Relaxed surfaces of SnS2 (Fd-3m)

Miller indices refer to the conventional cell with roughly a = 10.4 Å. A slab's termination, or an adsorbate's site, needn't be the most stable one. Unless it was free, the lattice is the bulk crystal's, which may come from another functional.

A (210) slab (40 S and 20 Sn atoms), relaxed in r2SCAN:
60
Lattice="10.4399 0 0 -5.22 11.6722 0 0 0 27.0322" pbc="T T F"
S 3.907 7.622 7.027
S -2.423 8.464 8.1
Sn 7.807 2.363 8.236
S 2.457 8.423 8.245
S 5.212 2.365 8.383
Sn 5.659 8.393 8.485
S 2.763 4.79 9.249
S 5.467 10.669 9.219
S 7.641 4.682 9.435
S 0 10.549 9.486
Sn -2.556 10.417 9.649
Sn 5.106 4.573 9.724
Sn 2.566 7.008 10.36
S 5.194 7.034 10.526
S 7.841 1.244 10.6
S -0.002 7.024 10.626
S 2.728 1.112 10.664
Sn 5.283 1.145 10.659
S 2.614 9.292 11.712
S 0.018 3.519 11.794
Sn 7.892 3.51 11.783
Sn 0.078 9.315 11.804
S 5.296 3.434 11.903
S -2.5 9.355 11.888
S 2.631 5.893 12.801
S -2.512 5.794 12.943
Sn 0.076 5.84 12.907
S 0.049 11.638 12.937
S 0.119 0.034 12.958
Sn 2.698 0.032 13.042
Sn 2.698 8.138 13.99
Sn 0.076 2.33 14.125
S 7.928 2.377 14.09
S 0.119 8.136 14.074
S 5.269 8.205 14.096
S 2.631 2.278 14.232
S 5.296 4.736 15.129
S 2.72 10.487 15.144
S 0.018 4.652 15.239
Sn 7.892 4.66 15.25
Sn 5.298 10.528 15.229
S -2.606 10.551 15.32
S -0.002 1.146 16.407
S -2.599 6.927 16.432
Sn 5.283 7.026 16.373
S 2.728 7.059 16.368
S 5.194 1.136 16.506
Sn 2.566 1.163 16.673
Sn 5.106 3.597 17.308
Sn 2.664 9.426 17.383
S 5.22 9.294 17.546
S 7.641 3.488 17.597
S 2.763 3.381 17.783
S 0.247 9.174 17.814
Sn 0.439 11.45 18.548
S 5.212 5.806 18.65
Sn 7.807 5.808 18.797
S -2.763 11.419 18.787
S 2.797 11.379 18.933
S 3.907 0.549 20.005
